Relaxed point defects in BaSrTi2O6 (I4mm)

Each is one defect in a periodic cell, named by the atoms that it adds and removes. Nearby atoms may have rearranged, and its site needn't be the most stable one. Unless it was free, the lattice is the bulk crystal's, which may come from another functional.

One O vacancy (Ba8O47Sr8Ti16), relaxed in r2SCAN:
79
Lattice="-11.1484 0 0 0 -11.1484 0 5.5742 5.5742 8.0206" pbc="T T T"
Sr -8.244 -8.361 0.037
Sr -2.905 -8.361 0.037
Ba -5.574 -5.591 0.043
Ba 0 -5.53 0.045
Sr -8.398 -2.787 0.036
Sr -2.75 -2.787 0.036
Ba -5.574 0.017 0.043
Ba 0 -0.044 0.045
O -5.574 -8.361 0.051
O -8.35 -5.548 0.073
O -2.799 -5.548 0.073
O -5.574 -2.787 0.055
O 0 -2.787 0.054
O -8.35 -0.026 0.073
O -2.799 -0.026 0.073
O -1.363 -9.708 1.962
O 1.363 -9.708 1.962
O -1.363 -7.015 1.962
O 1.363 -7.015 1.962
Ti -8.357 -5.565 1.999
Ti -2.791 -5.565 1.999
Ti -5.574 -2.787 1.979
Ti -8.357 -0.009 1.999
Ti -2.791 -0.009 1.999
Ti -5.574 -8.361 2.066
O -6.969 -6.966 2.06
O -4.179 -6.966 2.06
O -6.963 -4.179 2.062
O -4.185 -4.179 2.062
O -1.391 -4.188 2.07
O 1.391 -4.188 2.07
Ti 0 -2.787 2.065
O -6.963 -1.395 2.062
O -4.185 -1.395 2.062
O -1.391 -1.387 2.07
O 1.391 -1.387 2.07
O -6.969 1.392 2.06
O -4.179 1.392 2.06
Ti 0 -8.361 2.3
Sr -5.574 -5.646 4.003
O -5.574 -2.787 4.047
Ba -2.761 -2.787 4.044
Ba 2.761 -2.787 4.044
Sr -5.574 0.072 4.003
O -2.792 -5.572 4.089
O 2.792 -5.572 4.089
Sr 0 -5.5 4.091
O 0 -2.787 4.066
Sr 0 -0.075 4.091
O -2.792 -0.002 4.089
O 2.792 -0.002 4.089
O -5.574 2.787 4.057
Ba -2.816 2.787 4.065
O 0 2.787 4.088
Ba 2.816 2.787 4.065
Ti -5.574 -2.787 5.833
Ti -2.784 -5.583 6.036
Ti 2.784 -5.583 6.036
Ti -2.784 0.009 6.036
Ti 2.784 0.009 6.036
O -1.396 -4.18 6.07
O 1.396 -4.18 6.07
Ti 0 -2.787 6.068
O -1.396 -1.394 6.07
O 1.396 -1.394 6.07
O -4.182 1.39 6.065
O -1.393 1.397 6.074
O 1.393 1.397 6.074
O 4.182 1.39 6.065
Ti -5.574 2.787 6.071
Ti 0 2.787 6.146
O -4.182 4.184 6.065
O -1.393 4.178 6.074
O 1.393 4.178 6.074
O 4.182 4.184 6.065
O -4.209 -4.131 6.18
O 4.209 -4.131 6.18
O -4.209 -1.443 6.18
O 4.209 -1.443 6.18
